Relaxed structures from a DFT study of F on O's site in amorphous In-Ga-Zn oxide (In:Ga:Zn = 2:3:1)

They can include metastable forms and reference structures, such as a clean host or a free molecule. Learned potentials proposed many of the starting structures, and made any amorphous part.

A periodic cell (FGa36In24O101Zn12, charge +1), relaxed in r2SCAN:
174
Lattice="13.0351 0 0 0 13.0351 0 0 0 13.0351" pbc="T T T"
Ga 1.689 1.063 0.046
O 0.691 7.904 0.026
Ga 8.609 4.291 0.125
O 11.326 6.864 0.24
Ga 5.536 3.327 0.306
O 5.63 9.89 0.253
O 3.515 0.863 0.387
O 6.787 4.648 0.49
Ga 3.599 5.634 0.478
Ga 0.127 6.17 0.6
O 8.427 0.054 0.979
O 8.541 10.285 0.971
In 6.811 11.535 1.044
O 12.536 4.342 1.063
Ga 4.358 8.773 1.177
In 0.288 11.1 1.219
O 8.03 7.564 1.313
O 11.71 9.688 1.28
O 1.956 5.598 1.351
Zn 9.748 6.64 1.355
Ga 12.038 1.245 1.512
O 0.787 1.7 1.54
O 9.579 4.749 1.59
In 9.989 11.595 1.834
O 11.817 12.495 1.789
O 5.473 2.56 1.989
In 6.444 6.276 1.986
Ga 4.306 1.086 2.055
Zn 7.256 1.304 2.123
In 1.245 3.669 2.116
O 4.533 5.451 2.056
O 5.802 12.96 2.124
O 2.9 8.749 2.351
O 5.665 8.21 2.496
O 12.963 6.86 2.563
O 11.003 2.176 2.704
In 11.177 4.264 2.812
O 2.929 2.743 2.912
In 11.653 8.447 2.939
In 8.286 9.079 2.9
In 1.96 7.063 3.024
O 1.227 11.361 3.046
Zn 4.454 3.955 3.206
O 9.857 7.418 3.23
O 7.245 10.904 3.213
O 8.121 2.375 3.407
O 10.12 10.128 3.431
O 3.719 0.267 3.609
O 9.45 12.832 3.568
O 7.232 5.495 3.718
O 0.03 4.058 3.775
Ga 9.702 1.571 3.861
In 2.659 10.13 3.967
Zn 5.343 12.134 4.012
Ga 2.588 1.502 4.293
Zn 7.139 3.659 4.449
Zn 5.619 8.785 4.383
O 12.511 9.563 4.417
O 2.378 5.649 4.534
O 4.592 10.426 4.476
Ga 8.167 11.926 4.47
O 0.86 0.961 4.577
Ga 0.529 12.188 4.601
O 10.214 4.833 4.658
In 8.76 6.393 4.695
O 5.235 3.661 4.89
O 7.664 8.566 4.915
O 2.124 8.31 5.014
Ga 0.674 5.146 5.067
Ga 10.98 10.554 5.121
O 11.839 12.19 5.22
O 6.776 12.884 5.162
O 10.296 1.958 5.573
O 5.247 7.351 5.7
O 1.818 11.236 5.678
O 9.155 10.982 5.775
O 2.669 2.359 5.918
O 12.856 6.6 5.87
Zn 0.567 2.176 6.103
Ga 9.86 3.675 6.061
In 3.283 6.906 6.123
In 0.3 8.719 6.072
Ga 4.076 3.501 6.239
O 8.032 3.74 6.248
Ga 7.953 9.689 6.394
Zn 11.116 0.427 6.538
O 0.369 4.113 6.586
O 8.263 6.676 6.727
O 4.449 12.844 6.834
O 11.574 9.838 6.871
O 6.473 10.676 6.852
Ga 6.273 12.582 6.94
Ga 3.112 11.536 6.964
O 3.305 4.967 7.111
Ga 6.393 6.957 7.074
O 12.543 1.324 7.438
Ga 12.174 5.797 7.397
O 10.735 4.553 7.48
O 4.867 2.746 7.722
O 7.125 0.987 7.828
O 3.653 9.982 7.846
In 6.835 3.336 7.852
Ga 9.426 7.4 7.939
O 8.944 9.245 7.949
O 5.942 5.425 7.99
O 11.217 7.286 8.01
O 0.971 8.559 8.007
Zn 10.286 10.828 7.981
O 9.987 12.697 7.973
In 1.679 4.188 8.241
O 3.504 7.267 8.224
O 6.354 8.382 8.306
In 3.699 1.188 8.395
Ga 5.427 10.013 8.387
O 2.436 12.534 8.372
Ga 8.663 0.6 8.69
O 1.869 2.218 8.737
F 9.407 2.336 8.71
O 0.201 5.501 8.944
Ga 4.256 5.663 8.887
Ga 2.588 8.729 9.005
In 12.245 8.95 8.992
Ga 0.319 1.284 9.057
O 5.953 11.673 9.12
In 10.993 3.622 9.27
O 8.842 6.943 9.621
Zn 7.703 8.746 9.664
O 11.294 10.619 9.743
O 7.295 3.746 9.825
O 2.983 4.585 9.84
Ga 2.15 11.842 10.033
O 12.309 2.37 10.123
O 1.787 10.069 10.15
O 0.568 12.834 10.087
O 4.64 9.347 10.445
O 8.157 0.399 10.501
O 3.991 1.722 10.477
In 7.24 5.733 10.497
O 5.147 6.075 10.481
Ga 0.662 6.452 10.531
O 2.105 7.626 10.593
Ga 7.003 11.905 10.577
O 12.225 7.655 10.673
O 7.98 10.344 10.836
Zn 7.28 2.288 11.025
O 11.006 4.62 11.01
Ga 3.062 3.236 11.101
Zn 9.897 10.477 11.088
In 10.398 6.608 11.218
O 3.532 12.127 11.205
Ga 4.992 7.72 11.259
O 6.869 7.811 11.299
In 12.358 11.954 11.381
Ga 4.595 0.584 11.853
O 0.612 5.305 11.928
O 10.06 8.713 11.932
Ga 1.66 9.037 11.87
Ga 4.431 10.603 11.872
O 1.553 2.538 11.963
In 12.542 3.449 12.034
O 8.667 5.76 12.045
O 10.454 12.034 12.131
O 5.9 12.15 12.056
O 0.002 10.124 12.152
O 5.943 1.856 12.321
O 8.702 2.695 12.306
In 9.588 0.865 12.454
O 3.959 4.052 12.601
Ga 11.935 8.641 12.726
In 8.002 8.808 12.659
O 11.501 1.709 12.831
O 0.857 12.515 12.815
O 3.079 9.741 12.852
O 4.347 7.258 12.978

A periodic cell (FGa36In24O101Zn12, charge +1), relaxed in HSE06:
174
Lattice="13.0351 0 0 0 13.0351 0 0 0 13.0351" pbc="T T T"
Ga 1.681 1.065 0.048
Ga 8.613 4.282 0.136
O 11.316 6.867 0.236
Ga 5.533 3.344 0.306
O 5.575 9.936 0.3
O 3.508 0.855 0.38
O 6.8 4.646 0.503
Ga 3.599 5.64 0.479
Ga 0.122 6.17 0.594
O 8.445 0.058 0.984
O 8.547 10.305 0.957
In 6.807 11.529 1.042
O 12.535 4.35 1.064
Ga 4.332 8.771 1.184
In 0.254 11.127 1.233
O 8.039 7.585 1.336
O 11.754 9.671 1.28
O 1.96 5.601 1.352
Zn 9.75 6.634 1.373
Ga 12.025 1.263 1.509
O 0.771 1.714 1.532
O 9.594 4.744 1.591
O 11.762 12.51 1.741
In 9.934 11.644 1.891
Ga 4.324 1.063 2.029
O 5.462 2.546 1.971
O 4.561 5.419 2.027
In 6.448 6.28 1.992
Zn 7.259 1.305 2.135
In 1.229 3.682 2.113
O 5.82 12.952 2.126
O 2.878 8.739 2.363
O 12.969 6.879 2.54
O 5.63 8.175 2.481
O 11.001 2.177 2.725
In 11.172 4.255 2.821
O 2.899 2.77 2.909
In 11.668 8.451 2.929
In 8.324 9.091 2.906
In 1.942 7.06 3.024
O 1.197 11.344 3.058
Zn 4.447 3.938 3.194
O 9.878 7.432 3.242
O 7.287 10.903 3.198
O 8.114 2.38 3.423
O 10.14 10.144 3.415
O 3.717 0.287 3.583
O 9.429 12.851 3.61
O 7.255 5.51 3.711
O 0.023 4.097 3.759
Ga 9.694 1.587 3.882
In 2.64 10.118 3.972
Zn 5.318 12.143 4.022
Ga 2.584 1.516 4.268
Zn 5.619 8.777 4.358
O 12.499 9.529 4.429
O 4.581 10.417 4.412
Zn 7.141 3.679 4.468
O 2.366 5.671 4.534
Ga 8.152 11.92 4.492
O 0.874 0.957 4.588
Ga 0.542 12.191 4.619
O 10.197 4.831 4.661
In 8.767 6.406 4.69
O 5.232 3.687 4.883
O 7.67 8.568 4.896
O 2.115 8.312 5.032
Ga 0.684 5.129 5.082
Ga 10.989 10.545 5.122
O 11.851 12.174 5.228
O 6.757 12.858 5.178
O 10.29 1.967 5.588
O 5.241 7.368 5.707
O 1.846 11.254 5.673
O 9.153 10.956 5.761
O 2.695 2.352 5.897
O 12.859 6.576 5.885
Ga 9.852 3.681 6.071
In 3.288 6.905 6.114
In 0.281 8.68 6.071
Zn 0.621 2.147 6.153
Ga 4.082 3.508 6.234
O 8.03 3.737 6.275
Ga 7.949 9.676 6.39
Zn 11.12 0.427 6.543
O 0.393 4.096 6.591
O 8.254 6.688 6.714
O 6.47 10.658 6.845
O 11.559 9.812 6.858
O 4.452 12.835 6.86
Ga 3.109 11.539 6.983
Ga 6.272 12.568 6.965
O 3.299 4.969 7.096
Ga 6.385 6.959 7.075
Ga 12.172 5.782 7.407
O 12.566 1.28 7.451
O 10.755 4.522 7.49
O 4.875 2.737 7.704
O 7.131 0.982 7.825
In 6.824 3.345 7.864
Ga 9.405 7.394 7.944
O 8.932 9.231 7.944
O 3.651 9.987 7.863
O 5.919 5.424 7.967
O 11.194 7.265 7.991
O 0.943 8.584 8.003
Zn 10.286 10.821 7.969
O 9.962 12.686 7.952
In 1.696 4.205 8.245
O 3.481 7.264 8.211
O 6.348 8.376 8.317
In 3.697 1.201 8.386
Ga 5.428 10.007 8.387
O 2.446 12.545 8.383
Ga 8.66 0.594 8.693
O 1.868 2.227 8.692
F 9.419 2.322 8.763
O 0.213 5.501 8.938
Ga 4.262 5.683 8.89
Ga 2.559 8.724 8.989
In 12.209 8.916 8.972
Ga 0.337 1.282 9.068
O 5.986 11.658 9.106
In 11.004 3.609 9.278
O 8.838 6.935 9.63
Zn 7.693 8.739 9.681
O 11.301 10.592 9.717
O 7.28 3.759 9.827
O 3.013 4.573 9.829
Ga 2.175 11.844 10.036
O 12.336 2.384 10.12
O 0.598 12.842 10.107
O 1.821 10.075 10.151
O 8.142 0.396 10.492
O 3.97 1.711 10.468
In 7.253 5.733 10.518
O 5.18 6.112 10.463
Ga 0.643 6.453 10.535
O 4.684 9.36 10.48
O 2.074 7.631 10.567
O 12.197 7.63 10.645
Ga 7.003 11.896 10.582
O 7.988 10.341 10.838
Zn 7.289 2.285 11.023
O 11.011 4.616 11
Ga 3.074 3.235 11.106
Zn 9.905 10.491 11.071
In 10.402 6.594 11.23
O 3.543 12.123 11.219
Ga 5.025 7.736 11.283
O 6.898 7.812 11.347
In 12.381 11.928 11.357
Ga 4.597 0.587 11.848
O 0.601 5.299 11.923
O 10.08 8.722 11.926
Ga 1.654 9.035 11.854
Ga 4.416 10.599 11.897
O 1.561 2.54 11.965
In 12.547 3.455 12.034
O 8.68 5.744 12.048
O 10.471 12.092 12.02
O -0.001 10.118 12.136
O 5.914 12.163 12.057
O 5.916 1.886 12.298
O 8.69 2.681 12.326
In 9.601 0.872 12.457
O 3.967 4.07 12.588
Ga 11.942 8.639 12.724
In 8.064 8.804 12.668
O 11.48 1.758 12.848
O 3.058 9.724 12.85
O 0.832 12.522 12.835
O 4.335 7.263 12.974
O 0.677 7.883 13.012

A periodic cell (FGa36In24O101Zn12, charge -1), relaxed in r2SCAN:
174
Lattice="13.0351 0 0 0 13.0351 0 0 0 13.0351" pbc="T T T"
Ga 1.67 1.077 0.041
Ga 8.611 4.283 0.11
O 11.298 6.861 0.184
Ga 5.536 3.347 0.316
O 5.582 9.925 0.273
O 3.509 0.878 0.383
O 6.785 4.665 0.486
Ga 3.589 5.661 0.492
Ga 0.092 6.187 0.561
O 8.416 0.067 0.88
O 12.517 4.36 1.013
O 8.486 10.264 0.962
In 6.804 11.559 1.017
Ga 4.321 8.785 1.181
O 11.708 9.686 1.216
In 0.247 11.132 1.181
O 1.933 5.627 1.328
Zn 9.727 6.658 1.311
O 8.003 7.567 1.307
Ga 12.027 1.28 1.476
O 0.788 1.702 1.551
O 9.56 4.773 1.584
In 10.006 11.618 1.692
O 11.841 12.542 1.859
Ga 4.34 1.091 2.036
O 5.476 2.582 1.994
In 6.432 6.284 1.987
Zn 7.33 1.304 2.051
In 1.215 3.688 2.066
O 4.521 5.459 2.065
O 5.833 12.985 2.125
O 2.876 8.71 2.377
O 12.921 6.879 2.512
O 5.636 8.213 2.489
O 10.983 2.216 2.663
In 11.172 4.299 2.792
O 2.913 2.781 2.862
In 11.616 8.469 2.877
In 8.28 9.113 2.884
O 1.177 11.294 3.039
In 1.895 7.039 3.055
Zn 4.44 3.959 3.222
O 9.831 7.427 3.208
O 7.211 10.921 3.219
O 10.128 10.159 3.343
O 8.105 2.389 3.388
O 9.413 12.862 3.485
O 3.728 0.29 3.585
O 0.024 4.106 3.734
O 7.211 5.493 3.716
Ga 9.7 1.591 3.831
In 2.627 10.102 3.989
Zn 5.352 12.159 4.068
Ga 2.557 1.523 4.215
Zn 5.598 8.789 4.376
Ga 8.172 11.953 4.44
O 0.849 0.963 4.543
Zn 7.119 3.652 4.455
O 12.442 9.466 4.452
O 4.57 10.434 4.469
O 2.332 5.63 4.568
Ga 0.522 12.198 4.575
O 10.206 4.847 4.658
In 8.744 6.394 4.681
O 5.21 3.721 4.921
O 7.642 8.559 4.887
O 2.055 8.287 5.037
Ga 0.651 5.053 5.142
Ga 10.967 10.538 5.087
O 11.825 12.164 5.167
O 6.811 12.896 5.216
O 10.304 1.975 5.538
O 1.867 11.308 5.643
O 5.195 7.362 5.706
O 9.158 10.937 5.691
O 2.673 2.372 5.828
O 12.796 6.49 5.937
Ga 9.874 3.688 6.076
In 3.232 6.881 6.146
In 0.196 8.586 6.101
Zn 0.656 2.059 6.209
O 8.032 3.74 6.238
Ga 4.028 3.523 6.261
Ga 7.954 9.687 6.364
Zn 11.059 0.396 6.497
O 0.321 3.999 6.622
O 8.214 6.682 6.711
O 6.503 10.693 6.845
O 11.531 9.854 6.898
Ga 3.159 11.552 6.94
O 4.529 12.849 6.853
Ga 6.385 12.637 7.045
Ga 6.344 6.957 7.079
O 3.208 4.945 7.167
O 12.598 1.052 7.398
Ga 12.078 5.689 7.491
O 10.675 4.452 7.579
O 4.852 2.756 7.719
In 6.829 3.308 7.843
O 3.672 9.974 7.805
O 9.758 12.721 7.783
O 7.225 1.085 7.932
Ga 9.38 7.396 7.926
O 8.921 9.246 7.929
O 5.89 5.415 7.979
O 11.169 7.27 7.99
O 0.932 8.658 8.016
Zn 10.234 10.915 7.983
O 3.472 7.276 8.228
O 6.326 8.384 8.311
Ga 5.441 10.039 8.348
In 3.733 1.165 8.394
In 1.533 4.121 8.366
O 2.494 12.496 8.38
O 1.88 2.125 8.525
Ga 8.928 0.971 8.773
Ga 4.187 5.637 8.871
O 0.321 5.713 8.862
Ga 0.286 1.3 9.037
Ga 2.569 8.766 8.983
In 12.156 8.985 8.956
O 5.966 11.718 9.076
In 10.494 3.14 9.328
O 8.796 6.952 9.61
Zn 7.694 8.767 9.655
O 11.214 10.659 9.743
O 12.562 2.8 9.784
O 7.341 3.753 9.816
O 2.945 4.551 9.868
Ga 2.139 11.883 10.049
O 1.818 10.106 10.147
O 0.615 12.926 10.147
F 10.902 0.516 10.436
O 8.16 0.432 10.53
O 3.956 1.723 10.48
In 7.209 5.74 10.489
O 5.104 6.077 10.459
Ga 0.662 6.533 10.503
O 4.638 9.376 10.451
Ga 7.031 11.96 10.53
O 2.119 7.675 10.596
O 12.178 7.687 10.645
O 7.966 10.368 10.816
O 10.873 4.512 10.87
Zn 7.303 2.278 11.031
Ga 3.07 3.24 11.145
In 10.396 6.523 11.153
Ga 4.95 7.728 11.232
Zn 9.88 10.492 11.158
O 3.524 12.142 11.228
O 6.83 7.813 11.287
In 12.261 12.051 11.338
Ga 4.594 0.591 11.85
In 12.502 3.489 11.871
O 0.538 5.352 11.87
O 10.017 8.678 11.893
Ga 1.632 9.096 11.851
Ga 4.419 10.616 11.879
O 1.538 2.566 11.972
O 8.646 5.769 12.041
O 5.904 12.164 12.02
O 12.999 10.165 12.076
In 9.651 0.811 12.286
O 5.915 1.894 12.302
O 8.699 2.663 12.353
O 10.466 11.857 12.444
O 3.955 4.075 12.622
Ga 11.909 8.652 12.641
In 7.987 8.788 12.638
O 11.538 1.738 12.783
O 0.823 12.54 12.798
O 3.049 9.763 12.866
O 4.33 7.275 12.97
O 0.657 7.923 13.004

A periodic cell (FGa36In24O101Zn12, charge -1), relaxed in HSE06:
174
Lattice="13.0351 0 0 0 13.0351 0 0 0 13.0351" pbc="T T T"
Ga 1.665 1.083 0.035
Ga 8.606 4.276 0.113
O 11.288 6.861 0.186
Ga 5.523 3.358 0.309
O 5.51 9.977 0.321
O 3.502 0.87 0.374
O 6.789 4.657 0.497
Ga 3.582 5.659 0.489
Ga 0.082 6.18 0.556
O 8.423 0.055 0.874
O 8.482 10.266 0.95
O 12.51 4.364 1.021
In 6.799 11.546 1.007
Ga 4.289 8.784 1.19
O 11.757 9.677 1.218
In 0.233 11.155 1.201
O 1.932 5.625 1.331
Zn 9.731 6.648 1.335
O 8.01 7.577 1.334
Ga 12.021 1.289 1.473
O 0.777 1.724 1.532
O 9.566 4.764 1.579
In 9.984 11.646 1.694
O 11.821 12.553 1.853
Ga 4.358 1.058 2.009
O 5.449 2.568 1.971
O 4.542 5.429 2.034
In 6.432 6.283 1.992
Zn 7.343 1.289 2.059
In 1.193 3.7 2.077
O 5.851 12.973 2.12
O 2.853 8.709 2.393
O 12.926 6.902 2.497
O 5.597 8.176 2.473
O 10.988 2.213 2.679
In 11.157 4.285 2.795
O 2.87 2.819 2.897
In 11.63 8.48 2.874
In 8.319 9.127 2.887
In 1.878 7.042 3.046
O 1.163 11.284 3.055
Zn 4.437 3.938 3.201
O 9.853 7.443 3.219
O 7.233 10.91 3.206
O 10.148 10.179 3.319
O 8.106 2.388 3.391
O 9.395 12.872 3.487
O 3.735 0.307 3.563
O 0.002 4.147 3.727
O 7.233 5.507 3.709
Ga 9.698 1.594 3.841
In 2.615 10.096 4.002
Zn 5.342 12.156 4.066
Ga 2.575 1.534 4.219
Zn 5.605 8.784 4.345
O 4.563 10.425 4.417
Ga 8.166 11.947 4.436
Zn 7.132 3.666 4.464
O 12.422 9.441 4.469
O 0.875 0.966 4.553
O 2.308 5.667 4.567
Ga 0.539 12.207 4.589
O 10.184 4.845 4.655
In 8.751 6.409 4.675
O 5.218 3.729 4.901
O 7.655 8.564 4.866
Ga 0.641 5.065 5.143
O 2.044 8.3 5.06
Ga 10.976 10.543 5.088
O 11.844 12.16 5.177
O 6.803 12.878 5.216
O 10.299 1.98 5.542
O 1.891 11.326 5.643
O 5.197 7.38 5.711
O 9.161 10.928 5.669
O 2.728 2.33 5.857
O 12.786 6.482 5.961
Ga 9.87 3.69 6.079
In 3.241 6.891 6.131
In 0.181 8.57 6.108
Zn 0.692 2.051 6.226
Ga 4.06 3.522 6.253
O 8.033 3.736 6.259
Ga 7.959 9.686 6.35
Zn 11.082 0.411 6.507
O 0.369 3.988 6.606
O 8.214 6.702 6.698
O 6.502 10.686 6.819
O 11.524 9.843 6.897
O 4.532 12.846 6.883
Ga 3.153 11.566 6.963
Ga 6.386 12.633 7.048
O 3.238 4.953 7.135
Ga 6.346 6.964 7.077
O 12.63 1.044 7.408
Ga 12.069 5.691 7.513
O 10.699 4.428 7.575
O 4.876 2.752 7.709
O 3.67 9.987 7.819
O 9.775 12.722 7.783
O 7.238 1.077 7.925
In 6.842 3.298 7.86
Ga 9.363 7.406 7.933
O 8.909 9.246 7.918
O 5.892 5.426 7.971
O 11.149 7.264 7.991
O 0.906 8.667 8.018
Zn 10.242 10.913 7.985
O 3.452 7.275 8.211
In 1.587 4.156 8.321
O 6.322 8.389 8.316
Ga 5.448 10.043 8.32
In 3.716 1.195 8.377
O 2.494 12.522 8.389
O 1.871 2.161 8.556
Ga 8.93 0.955 8.775
O 0.32 5.681 8.866
Ga 4.21 5.663 8.87
Ga 2.547 8.76 8.974
In 12.136 8.967 8.954
Ga 0.288 1.306 9.056
O 6.008 11.693 9.061
In 10.486 3.136 9.333
O 8.787 6.958 9.617
Zn 7.677 8.772 9.672
O 11.211 10.636 9.74
O 12.512 2.752 9.826
O 7.329 3.764 9.821
O 2.981 4.55 9.841
Ga 2.145 11.886 10.049
O 1.842 10.11 10.141
O 0.613 12.914 10.151
F 10.891 0.485 10.447
O 5.135 6.111 10.449
O 8.159 0.425 10.528
O 3.951 1.715 10.465
In 7.218 5.744 10.495
Ga 0.639 6.521 10.506
O 4.652 9.376 10.493
Ga 7.032 11.948 10.536
O 2.079 7.676 10.571
O 12.153 7.66 10.623
O 7.978 10.366 10.824
O 10.869 4.513 10.862
Zn 7.312 2.276 11.036
Ga 3.071 3.237 11.126
In 10.396 6.51 11.166
Zn 9.886 10.498 11.167
O 3.52 12.14 11.238
Ga 4.975 7.741 11.262
O 6.85 7.819 11.33
In 12.268 12.031 11.337
Ga 4.595 0.592 11.839
Ga 1.618 9.09 11.833
In 12.492 3.482 11.867
O 0.52 5.336 11.867
O 10.037 8.678 11.898
Ga 4.383 10.61 11.901
O 1.543 2.558 11.954
O 8.646 5.759 12.04
O 5.909 12.175 12.014
O 12.993 10.153 12.055
In 9.655 0.806 12.283
O 5.894 1.916 12.282
O 8.697 2.651 12.366
O 10.481 11.862 12.449
O 3.952 4.087 12.599
Ga 11.917 8.647 12.644
In 8.046 8.762 12.651
O 11.515 1.758 12.795
O 0.802 12.546 12.816
O 3.009 9.75 12.868
O 4.306 7.279 12.97
O 0.644 7.897 12.963
